Relaxed structures from a DFT study of cyclo[C(CH2CH3)CH2CH2CH2CH] adsorbed on Ni-terminated δ-Ni2Si(100) (axes b < a < c)

They can include metastable forms and reference structures, such as a clean host or a free molecule. Learned potentials proposed many of the starting structures, and made any amorphous part.

A slab (C7H12Ni48Si24), relaxed in rev-vdW-DF2 with the first 32 atoms held:
91
Lattice="10.2355 0 0 -0.551 10.2207 0 0 0 25" pbc="T T F"
Ni 0.311 1.679 6
Ni 7.85 4.234 6
Ni 5.154 6.789 6
Ni 2.457 9.344 6
Ni 4.737 0.949 6.646
Ni 2.041 3.504 6.646
Ni 9.58 6.059 6.646
Ni 6.883 8.614 6.646
Si 9.008 0.055 6.872
Si 6.311 2.61 6.872
Si 3.615 5.165 6.872
Si 0.918 7.72 6.872
Si 2.542 1.332 7.232
Si -0.155 3.887 7.232
Si 7.384 6.443 7.232
Si 4.687 8.998 7.232
Ni 8.507 2.226 7.459
Ni 5.81 4.782 7.459
Ni 3.114 7.337 7.459
Ni 0.417 9.892 7.459
Ni 6.777 0.401 8.104
Ni 4.081 2.956 8.104
Ni 1.384 5.511 8.104
Ni 8.923 8.067 8.104
Ni 0.762 2.154 8.508
Ni 8.3 4.709 8.508
Ni 5.604 7.264 8.508
Ni 2.907 9.819 8.508
Ni 9.268 0.329 9.154
Ni 6.571 2.884 9.154
Ni 3.874 5.439 9.154
Ni 1.178 7.994 9.154
Si 4.999 1.218 9.307
Si 2.296 3.78 9.307
Si 9.835 6.339 9.346
Si 7.148 8.884 9.347
Si 8.735 2.463 9.786
Si 6.032 5.016 9.789
Si 3.336 7.575 9.789
Si 0.641 10.126 9.794
Ni 2.775 1.577 9.891
Ni 0.076 4.138 9.908
Ni 7.617 6.688 9.933
Ni 4.925 9.241 9.911
Ni 7.202 0.829 10.543
Ni 9.343 8.51 10.543
Ni 4.483 3.381 10.593
Ni 1.788 5.957 10.553
Ni 7.888 4.275 11.042
Ni 5.193 6.833 11.039
Ni 0.345 1.712 11.055
Ni 2.493 9.377 11.056
Ni 4.703 0.931 11.526
Ni 2.026 3.465 11.525
Ni 9.565 6.039 11.58
Ni 6.866 8.599 11.581
Si 6.236 2.55 12.135
Si 2.539 1.324 12.206
Ni 8.473 2.198 12.221
Si -0.169 3.862 12.218
Ni 5.791 4.767 12.227
Si 3.552 5.083 12.151
Ni 3.091 7.302 12.228
Si 4.666 8.981 12.228
Ni 0.394 9.864 12.232
Si 7.374 6.431 12.263
Si 0.852 7.643 12.309
Si 8.389 10.204 12.312
Ni 6.715 0.379 12.889
Ni 1.365 5.447 12.906
Ni 8.888 8.028 12.91
Ni 4.058 2.935 13.048
H 5.89 0.818 14.553
H 1.315 2.377 14.616
H 2.025 4.901 14.601
H 3.586 0.262 14.922
C 3.446 2.478 15.043
C 4.522 3.382 15.029
H 6.711 3.028 15.077
H 4.387 4.462 15.124
C 2.001 2.833 15.349
C 3.956 1.115 15.514
C 5.489 1.233 15.518
C 1.69 4.316 15.503
C 5.779 2.74 15.587
H 0.617 4.487 15.655
H 5.971 0.653 16.317
H 1.759 2.337 16.31
H 2.24 4.771 16.342
H 3.586 0.963 16.547
H 5.876 3.061 16.643

A slab (C7H12Ni48Si24), relaxed in rev-vdW-DF2 with the first 32 atoms held:
91
Lattice="10.2355 0 0 -0.551 10.2207 0 0 0 25" pbc="T T F"
Ni 0.311 1.679 6
Ni 7.85 4.234 6
Ni 5.154 6.789 6
Ni 2.457 9.344 6
Ni 4.737 0.949 6.646
Ni 2.041 3.504 6.646
Ni 9.58 6.059 6.646
Ni 6.883 8.614 6.646
Si 9.008 0.055 6.872
Si 6.311 2.61 6.872
Si 3.615 5.165 6.872
Si 0.918 7.72 6.872
Si 2.542 1.332 7.232
Si -0.155 3.887 7.232
Si 7.384 6.443 7.232
Si 4.687 8.998 7.232
Ni 8.507 2.226 7.459
Ni 5.81 4.782 7.459
Ni 3.114 7.337 7.459
Ni 0.417 9.892 7.459
Ni 6.777 0.401 8.104
Ni 4.081 2.956 8.104
Ni 1.384 5.511 8.104
Ni 8.923 8.067 8.104
Ni 0.762 2.154 8.508
Ni 8.3 4.709 8.508
Ni 5.604 7.264 8.508
Ni 2.907 9.819 8.508
Ni 9.268 0.329 9.154
Ni 6.571 2.884 9.154
Ni 3.874 5.439 9.154
Ni 1.178 7.994 9.154
Si 4.998 1.219 9.315
Si 2.299 3.778 9.317
Si 9.835 6.338 9.339
Si 7.146 8.884 9.343
Si 8.733 2.463 9.786
Si 6.031 5.016 9.782
Si 3.335 7.575 9.789
Si 0.641 10.13 9.793
Ni 2.774 1.577 9.904
Ni 0.081 4.137 9.905
Ni 7.617 6.687 9.932
Ni 4.925 9.243 9.911
Ni 7.205 0.828 10.542
Ni 9.344 8.512 10.54
Ni 4.484 3.379 10.596
Ni 1.784 5.953 10.56
Ni 7.894 4.277 11.039
Ni 5.193 6.84 11.034
Ni 0.342 1.722 11.056
Ni 2.496 9.383 11.05
Ni 4.704 0.928 11.534
Ni 2.032 3.473 11.542
Ni 9.566 6.045 11.571
Ni 6.871 8.597 11.576
Si 2.538 1.339 12.226
Ni 8.468 2.201 12.227
Si 6.231 2.543 12.15
Si -0.176 3.868 12.208
Ni 5.801 4.774 12.199
Si 3.556 5.09 12.156
Ni 3.09 7.306 12.22
Si 4.671 8.979 12.232
Ni 0.396 9.872 12.227
Si 7.38 6.436 12.264
Si 0.853 7.652 12.294
Si 8.392 10.209 12.305
Ni 6.728 0.365 12.893
Ni 1.356 5.458 12.919
Ni 8.893 8.034 12.908
Ni 4.052 2.935 13.06
H 3.532 0.208 14.541
H 1.401 4.514 14.471
H 5.884 0.693 14.697
C 4.993 2.725 14.913
H 5.816 3.446 14.946
H 3.918 5.245 15.039
C 3.663 3.111 15.143
H 1.88 1.801 15.306
C 5.219 1.302 15.368
C 3.805 0.708 15.484
C 1.82 4.883 15.453
C 3.294 4.513 15.575
H 1.652 5.961 15.574
C 2.892 1.929 15.721
H 1.189 4.356 16.186
H 5.737 1.321 16.345
H 3.175 10.177 16.283
H 3.575 4.593 16.646
H 2.769 2.115 16.808

A slab (C7H12Ni48Si24), relaxed in rev-vdW-DF2 with the first 32 atoms held:
91
Lattice="10.2355 0 0 -0.551 10.2207 0 0 0 25" pbc="T T F"
Ni 0.311 1.679 6
Ni 7.85 4.234 6
Ni 5.154 6.789 6
Ni 2.457 9.344 6
Ni 4.737 0.949 6.646
Ni 2.041 3.504 6.646
Ni 9.58 6.059 6.646
Ni 6.883 8.614 6.646
Si 9.008 0.055 6.872
Si 6.311 2.61 6.872
Si 3.615 5.165 6.872
Si 0.918 7.72 6.872
Si 2.542 1.332 7.232
Si -0.155 3.887 7.232
Si 7.384 6.443 7.232
Si 4.687 8.998 7.232
Ni 8.507 2.226 7.459
Ni 5.81 4.782 7.459
Ni 3.114 7.337 7.459
Ni 0.417 9.892 7.459
Ni 6.777 0.401 8.104
Ni 4.081 2.956 8.104
Ni 1.384 5.511 8.104
Ni 8.923 8.067 8.104
Ni 0.762 2.154 8.508
Ni 8.3 4.709 8.508
Ni 5.604 7.264 8.508
Ni 2.907 9.819 8.508
Ni 9.268 0.329 9.154
Ni 6.571 2.884 9.154
Ni 3.874 5.439 9.154
Ni 1.178 7.994 9.154
Si 5.003 1.218 9.347
Si 2.303 3.771 9.298
Si 9.832 6.337 9.306
Si 7.139 8.893 9.349
Si 8.731 2.462 9.793
Si 6.037 5.018 9.784
Si 3.334 7.572 9.787
Si 0.641 10.131 9.788
Ni 2.779 1.573 9.909
Ni 0.08 4.137 9.884
Ni 7.612 6.693 9.915
Ni 4.921 9.244 9.935
Ni 7.199 0.845 10.543
Ni 9.33 8.512 10.544
Ni 4.503 3.378 10.551
Ni 1.78 5.939 10.597
Ni 5.191 6.834 11.042
Ni 2.498 9.387 11.042
Ni 0.345 1.712 11.059
Ni 7.887 4.27 11.054
Ni 2.007 3.482 11.513
Ni 9.563 6.028 11.524
Ni 4.718 0.936 11.583
Ni 6.87 8.597 11.583
Si 3.541 5.106 12.105
Si 2.524 1.32 12.229
Ni 8.482 2.2 12.235
Si -0.166 3.877 12.187
Ni 5.782 4.758 12.21
Si 7.371 6.424 12.234
Ni 3.091 7.317 12.227
Si 0.859 7.637 12.169
Ni 0.395 9.857 12.223
Si 6.242 2.54 12.298
Si 4.675 8.987 12.265
Si 8.392 10.203 12.308
Ni 6.741 0.365 12.909
Ni 4.02 2.948 12.908
Ni 8.906 8.009 12.896
Ni 1.35 5.467 13.042
H 3.174 3.341 14.526
H 9.536 7.325 14.592
H 8.745 5.054 14.745
H 0.865 3.657 14.909
C 0.699 4.738 14.9
H 3.885 5.886 14.912
C 1.738 5.66 15.114
H 1.552 7.867 15.255
C 9.608 5.291 15.387
C 3.518 3.824 15.485
C 3.161 5.307 15.51
C 9.86 6.801 15.532
H 4.597 3.665 15.608
C 1.147 6.944 15.696
H 2.99 3.257 16.267
H 9.287 7.265 16.346
H 9.401 4.841 16.378
H 3.294 5.667 16.55
H 1.409 6.966 16.773

A slab (C7H12Ni48Si24), relaxed in rev-vdW-DF2 with the first 32 atoms held:
91
Lattice="10.2355 0 0 -0.551 10.2207 0 0 0 25" pbc="T T F"
Ni 0.311 1.679 6
Ni 7.85 4.234 6
Ni 5.154 6.789 6
Ni 2.457 9.344 6
Ni 4.737 0.949 6.646
Ni 2.041 3.504 6.646
Ni 9.58 6.059 6.646
Ni 6.883 8.614 6.646
Si 9.008 0.055 6.872
Si 6.311 2.61 6.872
Si 3.615 5.165 6.872
Si 0.918 7.72 6.872
Si 2.542 1.332 7.232
Si -0.155 3.887 7.232
Si 7.384 6.443 7.232
Si 4.687 8.998 7.232
Ni 8.507 2.226 7.459
Ni 5.81 4.782 7.459
Ni 3.114 7.337 7.459
Ni 0.417 9.892 7.459
Ni 6.777 0.401 8.104
Ni 4.081 2.956 8.104
Ni 1.384 5.511 8.104
Ni 8.923 8.067 8.104
Ni 0.762 2.154 8.508
Ni 8.3 4.709 8.508
Ni 5.604 7.264 8.508
Ni 2.907 9.819 8.508
Ni 9.268 0.329 9.154
Ni 6.571 2.884 9.154
Ni 3.874 5.439 9.154
Ni 1.178 7.994 9.154
Si 5 1.215 9.304
Si 2.297 3.782 9.317
Si 9.835 6.338 9.341
Si 7.144 8.884 9.35
Si 8.736 2.465 9.781
Si 6.029 5.018 9.786
Si 3.338 7.571 9.789
Si 0.642 10.13 9.792
Ni 2.778 1.581 9.892
Ni 0.077 4.139 9.909
Ni 7.617 6.689 9.933
Ni 4.922 9.238 9.921
Ni 7.208 0.827 10.535
Ni 9.341 8.515 10.54
Ni 4.476 3.386 10.602
Ni 1.789 5.95 10.561
Ni 0.35 1.724 11.047
Ni 7.892 4.28 11.036
Ni 5.202 6.837 11.041
Ni 2.493 9.376 11.055
Ni 4.71 0.927 11.522
Ni 2.024 3.477 11.541
Ni 9.566 6.043 11.573
Ni 6.865 8.604 11.589
Si 6.243 2.553 12.093
Si 2.531 1.319 12.192
Ni 8.482 2.202 12.21
Si -0.169 3.875 12.224
Ni 5.795 4.771 12.217
Si 3.553 5.071 12.209
Ni 3.103 7.3 12.214
Ni 0.388 9.871 12.231
Si 7.38 6.436 12.265
Si 0.861 7.658 12.268
Si 4.671 8.99 12.253
Si 8.386 10.206 12.313
Ni 6.726 0.397 12.894
Ni 1.357 5.475 12.923
Ni 8.897 8.03 12.906
Ni 4.053 2.879 13.045
H 6.522 3.857 14.646
H 2.079 5.401 14.573
H 6.457 1.444 14.813
H 1.612 2.756 14.765
H 3.74 1.05 14.883
C 4.301 1.988 14.912
C 3.685 3.231 15.123
C 5.717 1.998 15.443
C 2.213 3.38 15.444
H 4.66 5.205 15.378
C 1.686 4.812 15.456
H 0.591 4.852 15.496
C 6.056 3.493 15.578
C 4.689 4.176 15.77
H 2.079 5.395 16.303
H 5.724 1.493 16.429
H 6.758 3.7 16.397
H 2.065 2.961 16.46
H 4.435 4.236 16.849

A slab (C7H12Ni48Si24), relaxed in rev-vdW-DF2 with the first 32 atoms held:
91
Lattice="10.2355 0 0 -0.551 10.2207 0 0 0 25" pbc="T T F"
Ni 0.311 1.679 6
Ni 7.85 4.234 6
Ni 5.154 6.789 6
Ni 2.457 9.344 6
Ni 4.737 0.949 6.646
Ni 2.041 3.504 6.646
Ni 9.58 6.059 6.646
Ni 6.883 8.614 6.646
Si 9.008 0.055 6.872
Si 6.311 2.61 6.872
Si 3.615 5.165 6.872
Si 0.918 7.72 6.872
Si 2.542 1.332 7.232
Si -0.155 3.887 7.232
Si 7.384 6.443 7.232
Si 4.687 8.998 7.232
Ni 8.507 2.226 7.459
Ni 5.81 4.782 7.459
Ni 3.114 7.337 7.459
Ni 0.417 9.892 7.459
Ni 6.777 0.401 8.104
Ni 4.081 2.956 8.104
Ni 1.384 5.511 8.104
Ni 8.923 8.067 8.104
Ni 0.762 2.154 8.508
Ni 8.3 4.709 8.508
Ni 5.604 7.264 8.508
Ni 2.907 9.819 8.508
Ni 9.268 0.329 9.154
Ni 6.571 2.884 9.154
Ni 3.874 5.439 9.154
Ni 1.178 7.994 9.154
Si 4.995 1.226 9.316
Si 2.296 3.784 9.338
Si 9.84 6.329 9.349
Si 7.145 8.881 9.311
Si 8.725 2.462 9.786
Si 6.035 5.016 9.789
Si 3.339 7.575 9.792
Si 0.646 10.131 9.782
Ni 2.775 1.584 9.906
Ni 0.078 4.134 9.931
Ni 7.618 6.684 9.924
Ni 4.923 9.246 9.896
Ni 1.803 5.961 10.539
Ni 9.354 8.495 10.532
Ni 7.175 0.83 10.602
Ni 4.485 3.396 10.561
Ni 0.352 1.724 11.035
Ni 7.898 4.281 11.041
Ni 2.494 9.389 11.048
Ni 5.19 6.822 11.053
Ni 4.72 0.923 11.539
Ni 6.853 8.594 11.533
Ni 2.025 3.489 11.569
Ni 9.563 6.048 11.586
Si 8.385 10.216 12.105
Si 2.525 1.319 12.218
Ni 8.494 2.216 12.219
Si 6.248 2.519 12.206
Ni 5.798 4.746 12.216
Ni 3.086 7.316 12.23
Si 4.677 8.988 12.201
Ni 0.389 9.868 12.212
Si -0.159 3.882 12.262
Si 3.556 5.102 12.265
Si 7.367 6.434 12.256
Si 0.85 7.652 12.308
Ni 4.05 2.92 12.92
Ni 1.358 5.475 12.905
Ni 8.875 8.057 12.887
Ni 6.744 0.34 13.049
H 9.129 1.511 14.607
H 4.712 2.87 14.581
H 4.294 0.191 14.741
H 5.971 8.787 14.938
H 8.658 9.323 14.884
C 6.48 9.754 14.946
C 6.346 0.746 15.119
H 7.203 2.781 15.327
C 4.866 0.836 15.425
C 4.291 2.25 15.432
H 3.195 2.256 15.421
C 7.891 9.861 15.484
C 8.695 1.156 15.561
C 7.293 1.764 15.741
H 4.625 2.832 16.305
H 4.723 0.411 16.44
H 9.393 1.437 16.361
H 7.912 9.404 16.494
H 7.038 1.831 16.819
